Relaxed structures from a DFT study of one Rh atom on free-standing pristine monolayer GaS

They can include metastable forms and reference structures, such as a clean host or a free molecule. Learned potentials proposed many of the starting structures, and made any amorphous part.

A slab (Ga32RhS32, net moment 3 μB), relaxed in r2SCAN+rVV10:
65
Lattice="14.3082 0 0 -7.1541 12.3913 0 0 0 19" pbc="T T F"
S 1.792 1.039 6.484
S 5.355 1.04 6.542
S 8.931 1.037 6.527
S 12.482 1.042 6.47
S 3.577 4.122 6.544
S 7.15 4.131 6.546
S 10.724 4.134 6.523
S -0.006 4.159 6.473
S -1.792 7.229 6.516
S 1.787 7.225 6.516
S 5.364 7.221 6.533
S 8.937 7.227 6.527
S -3.557 10.31 6.469
S -0.006 10.328 6.515
S 3.548 10.312 6.481
S 7.14 10.296 6.471
Ga -0.025 2.078 7.504
Ga -5.367 11.337 7.5
Ga 5.349 11.355 7.516
Ga 3.558 2.056 7.618
Ga 7.151 2.065 7.616
Ga 10.717 2.072 7.617
Ga -1.792 5.163 7.584
Ga 1.777 5.161 7.586
Ga 5.362 5.164 7.618
Ga 8.944 5.166 7.612
Ga -3.58 8.263 7.584
Ga -0.003 8.261 7.584
Ga 3.573 8.262 7.587
Ga 7.152 8.255 7.619
Ga -1.798 11.354 7.585
Ga 1.785 11.359 7.585
Ga -0.028 2.096 9.935
Ga -5.349 11.323 9.93
Ga -1.794 5.164 10.027
Ga 1.782 5.16 10.027
Ga -3.579 8.26 10.027
Ga 0 8.263 10.021
Ga 3.578 8.261 10.027
Ga -1.795 11.357 10.025
Ga 1.786 11.365 10.026
Ga 5.342 11.351 9.954
Ga 3.58 2.067 10.075
Ga 7.16 2.066 10.054
Ga 10.756 2.061 10.075
Ga 5.368 5.17 10.056
Ga 8.946 5.167 10.051
Ga 7.163 8.287 10.077
S 1.693 0.979 11.034
S 5.364 1.021 11.126
S 8.945 1.027 11.123
S 12.616 0.973 11.112
S -0.005 4.115 11.09
S 3.565 4.136 11.126
S 7.155 4.133 11.125
S 10.739 4.143 11.129
S -1.786 7.232 11.097
S 1.786 7.228 11.097
S 5.361 7.237 11.123
S 8.956 7.234 11.13
S -3.594 10.333 11.09
S -0.003 10.327 11.097
S 3.582 10.332 11.088
S 7.149 10.446 11.106
Rh 0.058 0.035 12.531

A slab (Ga32RhS32, net moment 3 μB), relaxed in r2SCAN+rVV10:
65
Lattice="14.3082 0 0 -7.1541 12.3913 0 0 0 19" pbc="T T F"
S 1.791 1.041 6.676
S 5.364 1.038 6.684
S 8.937 1.041 6.676
S 12.518 1.058 6.669
S -0.002 4.127 6.694
S 3.578 4.138 6.686
S 7.15 4.138 6.686
S 10.731 4.127 6.694
S -1.79 7.222 6.696
S 1.781 7.227 6.684
S 5.364 7.236 6.687
S 8.948 7.227 6.684
S -3.571 10.321 6.671
S -0.009 10.321 6.671
S 3.544 10.316 6.656
S 7.184 10.316 6.655
Ga 5.364 11.352 7.612
Ga 0.01 2.064 7.773
Ga 3.578 2.073 7.759
Ga 7.151 2.073 7.758
Ga 10.718 2.064 7.773
Ga -1.79 5.158 7.771
Ga 1.788 5.164 7.762
Ga 5.364 5.171 7.764
Ga 8.941 5.164 7.762
Ga -3.577 8.263 7.765
Ga -0.003 8.263 7.765
Ga 3.568 8.256 7.761
Ga 7.161 8.256 7.761
Ga -5.344 11.368 7.752
Ga -1.79 11.36 7.751
Ga 1.764 11.369 7.752
Ga 5.365 11.3 10.016
Ga 0.015 2.057 10.218
Ga 3.578 2.074 10.198
Ga 7.151 2.074 10.198
Ga 10.713 2.057 10.218
Ga -1.79 5.151 10.208
Ga 1.784 5.164 10.199
Ga 5.364 5.18 10.204
Ga 8.945 5.164 10.199
Ga -3.574 8.263 10.206
Ga -0.005 8.263 10.206
Ga 3.554 8.26 10.203
Ga 7.175 8.26 10.202
Ga -5.313 11.357 10.19
Ga -1.79 11.357 10.19
Ga 1.734 11.357 10.19
S 1.803 1.026 11.28
S 5.364 1.036 11.262
S 8.926 1.026 11.28
S 12.518 1.096 11.307
S 0.008 4.13 11.278
S 3.578 4.139 11.272
S 7.15 4.139 11.271
S 10.72 4.131 11.278
S -1.79 7.219 11.273
S 1.777 7.217 11.279
S 8.952 7.217 11.279
S 5.365 7.254 11.273
S -3.546 10.325 11.284
S -0.033 10.325 11.284
S 3.481 10.317 11.256
S 7.249 10.317 11.257
Rh 5.365 11.354 12.345

A slab (Ga32RhS32, net moment 3 μB), relaxed in r2SCAN+rVV10:
65
Lattice="14.3082 0 0 -7.1541 12.3913 0 0 0 19" pbc="T T F"
S 1.787 1.033 6.188
S 5.37 1.029 6.168
S 8.941 1.031 6.174
S 12.511 1.029 6.164
S -0.001 4.139 6.166
S 3.575 4.139 6.168
S 7.152 4.131 6.18
S 10.73 4.132 6.179
S -1.788 7.23 6.177
S 1.787 7.228 6.186
S 5.362 7.23 6.176
S 8.942 7.23 6.18
S -3.572 10.323 6.166
S -0.002 10.327 6.186
S 3.576 10.327 6.185
S 7.146 10.323 6.164
Ga -0.015 2.073 7.235
Ga 3.588 2.073 7.238
Ga 7.154 2.063 7.25
Ga 10.728 2.063 7.248
Ga 7.15 8.263 7.249
Ga -5.367 11.344 7.236
Ga -1.788 5.165 7.251
Ga 1.786 5.159 7.255
Ga 5.362 5.166 7.251
Ga 8.941 5.164 7.25
Ga -3.576 8.263 7.251
Ga -0.003 8.261 7.256
Ga 3.577 8.261 7.254
Ga -1.794 11.361 7.254
Ga 1.787 11.361 7.254
Ga 5.368 11.361 7.251
Ga -0.03 2.082 9.671
Ga 3.605 2.083 9.675
Ga 7.153 2.062 9.69
Ga 10.73 2.062 9.688
Ga -1.786 5.164 9.691
Ga 1.787 5.154 9.698
Ga 5.361 5.165 9.691
Ga 8.942 5.164 9.687
Ga -3.576 8.266 9.691
Ga -0.002 8.261 9.693
Ga 3.577 8.261 9.692
Ga 7.15 8.265 9.689
Ga -5.367 11.327 9.673
Ga -1.797 11.364 9.697
Ga 1.787 11.361 9.692
Ga 5.371 11.364 9.694
S 1.787 1.034 10.698
S 5.365 1.036 10.776
S 8.942 1.034 10.765
S 12.518 1.036 10.773
S -0.004 4.127 10.778
S 3.579 4.129 10.777
S 7.153 4.131 10.759
S 10.73 4.13 10.758
S -1.79 7.229 10.766
S 1.788 7.226 10.764
S 5.365 7.23 10.766
S 8.941 7.23 10.759
S -3.582 10.328 10.778
S -0.003 10.328 10.764
S 3.578 10.328 10.762
S 7.155 10.327 10.775
Rh 1.777 1.006 12.836

A slab (Ga32RhS32, net moment 3 μB), relaxed in r2SCAN+rVV10:
65
Lattice="14.3082 0 0 -7.1541 12.3913 0 0 0 19" pbc="T T F"
S -0.007 4.141 6.749
S 7.145 4.136 6.742
S -3.58 10.33 6.748
S 1.784 1.04 6.834
S 8.918 1.03 6.751
S 12.502 1.022 6.753
S 10.723 4.134 6.755
S -1.8 7.232 6.76
S 1.772 7.219 6.767
S 5.341 7.223 6.751
S 8.932 7.234 6.754
S -0.025 10.333 6.767
S 3.55 10.321 6.778
S 7.127 10.331 6.753
S 5.307 1.058 6.875
S 3.561 4.083 6.875
Ga -0.035 2.084 7.826
Ga 7.152 2.087 7.846
Ga 10.713 2.062 7.807
Ga -1.795 5.166 7.831
Ga 5.374 5.166 7.846
Ga 8.929 5.166 7.825
Ga 3.557 8.248 7.844
Ga -3.587 8.27 7.831
Ga -0.013 8.264 7.838
Ga 7.133 8.261 7.807
Ga -5.375 11.334 7.826
Ga 1.758 11.363 7.844
Ga 5.341 11.355 7.839
Ga 1.764 5.166 7.867
Ga -1.808 11.351 7.867
Ga 3.522 2.044 8.033
Ga 10.701 2.083 10.245
Ga 7.146 8.241 10.245
Ga -0.058 2.08 10.26
Ga 7.191 2.092 10.274
Ga -1.782 5.169 10.269
Ga 1.772 5.164 10.301
Ga 5.398 5.197 10.273
Ga 8.941 5.172 10.266
Ga 3.55 8.237 10.283
Ga -3.578 8.279 10.269
Ga -0.012 8.265 10.278
Ga -5.39 11.317 10.261
Ga 5.279 11.319 10.275
Ga -1.805 11.36 10.301
Ga 1.745 11.362 10.283
Ga 3.565 2.069 10.514
S 10.732 4.135 11.333
S -1.803 7.23 11.342
S 8.938 7.242 11.333
S 5.475 1.029 11.368
S 8.956 1.04 11.355
S 12.394 0.964 11.423
S -0.021 4.124 11.367
S 3.62 4.243 11.368
S 7.171 4.15 11.36
S 1.759 7.226 11.365
S 5.37 7.251 11.355
S -3.603 10.327 11.367
S -0.026 10.318 11.366
S 3.501 10.293 11.353
S 7.023 10.266 11.422
Rh 0.493 0.295 11.715
S 2.291 1.333 12.258

A slab (Ga32RhS32, net moment 3 μB), relaxed in r2SCAN+rVV10:
65
Lattice="14.3082 0 0 -7.1541 12.3913 0 0 0 19" pbc="T T F"
S 1.846 1.069 6.926
S 0.025 4.259 6.949
S -3.45 10.283 6.941
S 5.423 1.035 7.086
S 12.544 1.07 7.085
S 7.167 4.139 7.125
S 3.607 4.181 7.086
S -1.756 7.247 7.114
S 7.2 10.33 7.08
S 8.999 1.031 7.221
S 10.733 4.111 7.178
S 8.926 7.241 7.177
S 1.861 7.312 7.16
S 5.392 7.28 7.222
S 0.109 10.348 7.159
S 3.787 10.448 7.514
Ga -5.245 11.365 7.944
Ga 0.063 2.163 7.953
Ga 3.596 2.078 8.081
Ga 1.794 5.198 8.137
Ga -1.757 11.347 8.134
Ga 7.177 2.08 8.211
Ga -1.756 5.171 8.154
Ga 5.389 5.178 8.211
Ga 8.942 5.164 8.225
Ga -3.554 8.286 8.151
Ga 0.031 8.28 8.207
Ga 10.815 2.048 8.285
Ga 3.626 8.296 8.327
Ga 7.181 8.345 8.284
Ga 1.844 11.386 8.326
Ga 5.712 11.557 8.497
Ga 0.085 2.216 10.391
Ga -5.19 11.361 10.38
Ga 3.547 2.05 10.512
Rh 6.88 12.231 10.539
Ga 7.116 2.066 10.645
Ga -1.822 5.143 10.596
Ga 1.736 5.12 10.585
Ga 5.345 5.132 10.645
Ga -3.613 8.246 10.594
Ga -0.043 8.238 10.644
Ga -1.854 11.337 10.582
Ga 10.743 1.994 10.749
Ga 8.907 5.144 10.653
Ga 3.512 8.134 10.741
Ga 7.097 8.311 10.749
Ga 1.644 11.368 10.741
S 1.771 1.022 11.611
S 5.297 1.016 11.647
S 3.528 4.081 11.649
Ga 5.077 11.196 11.551
S -0.047 4.083 11.684
S 7.121 4.113 11.741
S 10.712 4.132 11.703
S 1.692 7.125 11.749
S -1.837 7.203 11.681
S 8.933 7.215 11.701
S -3.646 10.312 11.68
S -0.14 10.296 11.747
S 8.861 1.041 11.781
S 5.331 7.157 11.781
S 3.224 10.125 11.986
S 12.375 1.059 12.073
S 7.1 10.192 12.074

A slab (Ga32RhS32, net moment 3 μB), relaxed in r2SCAN+rVV10:
65
Lattice="14.3082 0 0 -7.1541 12.3913 0 0 0 19" pbc="T T F"
S 12.518 1.032 7.006
S 1.813 1.027 7.176
S 5.363 1.035 7.21
S 8.916 1.027 7.174
S 3.576 4.131 7.209
S 7.152 4.131 7.211
S 0.006 4.156 7.176
S 10.722 4.156 7.175
S -1.79 7.224 7.217
S 1.789 7.227 7.209
S 5.365 7.229 7.21
S 8.939 7.228 7.209
S -3.583 10.328 7.217
S 0.003 10.329 7.218
S 3.557 10.307 7.176
S 7.171 10.308 7.175
Ga 0.033 2.085 8.197
Ga 10.695 2.085 8.196
Ga 5.363 11.318 8.198
Ga 3.576 2.066 8.282
Ga 7.153 2.064 8.281
Ga -1.79 5.146 8.28
Ga 1.787 5.164 8.281
Ga 5.364 5.164 8.282
Ga 8.942 5.164 8.28
Ga -3.58 8.26 8.282
Ga 0 8.26 8.283
Ga 3.575 8.261 8.281
Ga 7.153 8.262 8.281
Ga -5.381 11.368 8.281
Ga -1.79 11.36 8.283
Ga 1.803 11.369 8.281
Rh 12.519 1.033 9.5
Ga 3.577 2.066 10.72
Ga 7.153 2.065 10.718
Ga -1.79 5.146 10.718
Ga 1.787 5.163 10.719
Ga 5.363 5.164 10.718
Ga 8.942 5.164 10.718
Ga -3.579 8.26 10.717
Ga 0.001 8.26 10.718
Ga 3.575 8.261 10.718
Ga 7.154 8.261 10.719
Ga -5.381 11.368 10.719
Ga -1.79 11.36 10.718
Ga 1.803 11.369 10.719
Ga 0.033 2.085 10.804
Ga 10.695 2.086 10.802
Ga 5.365 11.319 10.804
S 1.813 1.027 11.825
S 5.365 1.035 11.79
S 8.916 1.027 11.825
S 3.576 4.131 11.792
S 7.152 4.131 11.788
S 0.005 4.156 11.823
S 10.722 4.156 11.824
S -1.79 7.224 11.782
S 1.789 7.227 11.791
S 5.365 7.229 11.79
S 8.94 7.227 11.79
S -3.582 10.328 11.783
S 0.004 10.329 11.782
S 3.557 10.308 11.824
S 7.172 10.307 11.825
S 12.518 1.033 11.994

A slab (Ga32RhS32, net moment 3 μB), relaxed in r2SCAN+rVV10:
65
Lattice="14.3082 0 0 -7.1541 12.3913 0 0 0 19" pbc="T T F"
S 12.383 1.137 6.856
S 7.175 10.157 6.855
S 1.749 1.01 7.215
S 5.337 1.025 7.21
S 8.912 1.048 7.219
S 3.555 4.111 7.21
S 7.129 4.117 7.181
S 10.709 4.134 7.246
S -0.013 4.183 7.211
S -1.777 7.236 7.187
S 5.363 7.195 7.218
S 8.934 7.208 7.245
S 1.806 7.252 7.201
S -3.539 10.29 7.21
S 0.028 10.331 7.203
S 3.686 10.39 7.347
Ga -0.201 2.083 8.109
Ga -5.453 11.176 8.11
Ga 5.635 11.515 8.054
Ga 3.532 2.04 8.284
Ga 10.755 2.027 8.257
Ga 7.121 2.071 8.282
Ga 5.354 5.133 8.282
Ga 8.9 5.139 8.289
Ga -1.815 5.194 8.286
Ga 1.802 5.186 8.284
Ga -3.564 8.224 8.286
Ga 0.011 8.268 8.278
Ga 3.608 8.262 8.291
Ga 7.132 8.302 8.256
Ga -1.764 11.361 8.285
Ga 1.805 11.386 8.292
Rh 0.188 0.11 9.495
Ga 3.533 2.042 10.721
Ga 10.757 2.028 10.745
Ga 7.122 2.072 10.719
Ga 5.354 5.134 10.718
Ga 8.901 5.14 10.711
Ga -1.814 5.195 10.715
Ga 1.803 5.186 10.717
Ga -3.564 8.226 10.715
Ga 0.012 8.269 10.721
Ga 3.609 8.264 10.708
Ga 7.132 8.304 10.744
Ga -1.763 11.362 10.718
Ga 1.806 11.387 10.709
Ga -0.196 2.079 10.892
Ga -5.453 11.183 10.893
Ga 5.638 11.517 10.943
S 3.688 10.392 11.651
S 1.752 1.013 11.793
S 5.339 1.026 11.792
S 8.913 1.049 11.782
S 3.557 4.114 11.792
S 7.13 4.119 11.819
S 10.709 4.136 11.756
S -0.012 4.183 11.789
S -1.776 7.237 11.813
S 5.364 7.197 11.782
S 8.935 7.21 11.755
S 1.807 7.254 11.798
S -3.539 10.292 11.79
S 0.03 10.332 11.798
S 12.385 1.137 12.144
S 7.176 10.159 12.145

A slab (Ga32RhS32, net moment 3 μB), relaxed in r2SCAN+rVV10:
65
Lattice="14.3082 0 0 -7.1541 12.3913 0 0 0 19" pbc="T T F"
S 7.156 4.133 6.742
S 1.779 7.223 6.733
S -0.01 10.322 6.733
S 1.782 1.03 6.839
S 5.367 1.042 6.752
S 8.95 1.042 6.756
S 12.531 1.03 6.821
S 0.003 4.11 6.796
S 3.584 4.129 6.752
S 10.743 4.124 6.776
S -1.795 7.226 6.768
S 5.376 7.232 6.756
S 8.942 7.243 6.775
S -3.594 10.34 6.796
S 3.571 10.324 6.766
S 7.157 10.339 6.821
Ga 7.155 2.073 7.827
Ga 1.802 5.166 7.826
Ga 5.372 5.162 7.827
Ga 8.94 5.163 7.822
Ga 3.568 8.24 7.813
Ga 0 8.262 7.824
Ga 5.349 11.35 7.844
Ga -1.78 11.371 7.827
Ga 1.766 11.363 7.813
Ga 0.003 2.067 7.92
Ga 3.596 2.078 7.858
Ga 10.726 2.065 7.861
Ga -1.782 5.165 7.854
Ga -3.573 8.267 7.854
Ga 7.15 8.258 7.86
Ga -5.363 11.362 7.92
Ga 3.542 8.224 10.244
Ga 1.738 11.348 10.244
Ga 3.602 2.081 10.296
Ga 7.159 2.074 10.269
Ga 10.702 2.069 10.302
Ga -1.774 5.169 10.29
Ga 1.817 5.186 10.26
Ga 5.375 5.164 10.269
Ga 8.945 5.166 10.25
Ga 7.142 8.235 10.301
Ga -3.565 8.272 10.29
Ga -0.001 8.261 10.268
Ga 5.229 11.281 10.286
Ga -1.755 11.373 10.26
Ga 0.017 2.119 10.364
Ga -5.312 11.348 10.364
S 7.165 4.138 11.34
S 10.715 4.157 11.339
S 1.781 7.226 11.348
S 8.957 7.202 11.339
S -0.007 10.322 11.348
S 3.451 10.254 11.335
S 5.391 1.039 11.352
S 8.927 1.012 11.351
S 1.823 1.054 11.385
S 0.055 4.21 11.366
S 3.595 4.151 11.352
S -1.782 7.233 11.354
S 5.339 7.227 11.351
S -3.481 10.335 11.366
S 12.509 1.41 11.586
S 7.474 10.129 11.585
Rh 6.241 11.866 12.267

A slab (Ga32RhS32, net moment 3 μB), relaxed in r2SCAN+rVV10:
65
Lattice="14.3082 0 0 -7.1541 12.3913 0 0 0 19" pbc="T T F"
S 1.904 1.149 6.856
S 7.115 10.171 6.854
S 8.951 1.038 7.207
S 12.537 1.027 7.203
S 5.377 1.06 7.218
S 3.58 4.146 7.245
S 7.159 4.13 7.181
S 10.733 4.125 7.207
S -0.007 4.195 7.215
S 1.759 7.248 7.185
S 5.356 7.222 7.246
S 8.927 7.208 7.219
S -1.824 7.265 7.203
S -0.047 10.343 7.204
S 3.521 10.304 7.213
S -3.702 10.401 7.342
Ga 0.177 2.089 8.108
Ga 5.437 11.197 8.106
Ga -5.649 11.524 8.052
Ga 3.533 2.038 8.257
Ga 7.168 2.084 8.281
Ga 10.757 2.054 8.279
Ga 8.936 5.145 8.281
Ga -1.822 5.198 8.284
Ga 1.796 5.207 8.286
Ga 5.388 5.152 8.288
Ga 3.546 8.237 8.286
Ga -3.626 8.276 8.291
Ga -0.028 8.28 8.279
Ga 7.158 8.317 8.257
Ga -1.824 11.399 8.292
Ga 1.745 11.375 8.284
Rh 14.111 0.113 9.501
Ga 3.534 2.038 10.744
Ga 7.169 2.083 10.717
Ga 10.758 2.053 10.716
Ga 8.937 5.145 10.717
Ga -1.821 5.197 10.717
Ga 1.797 5.207 10.716
Ga 5.389 5.152 10.711
Ga 3.546 8.236 10.716
Ga -3.626 8.275 10.709
Ga -0.028 8.279 10.722
Ga 7.159 8.316 10.744
Ga -1.823 11.398 10.709
Ga 1.746 11.374 10.717
Ga 0.181 2.091 10.889
Ga 5.437 11.193 10.893
Ga -5.647 11.523 10.946
S -3.701 10.401 11.658
S 8.953 1.038 11.791
S 12.54 1.025 11.791
S 5.378 1.06 11.782
S 3.581 4.146 11.755
S 7.16 4.129 11.818
S 10.734 4.123 11.791
S -0.006 4.195 11.787
S 1.759 7.248 11.816
S 5.357 7.221 11.754
S 8.928 7.207 11.781
S -1.824 7.265 11.797
S -0.047 10.343 11.797
S 3.521 10.304 11.789
S 1.905 1.149 12.144
S 7.116 10.169 12.146
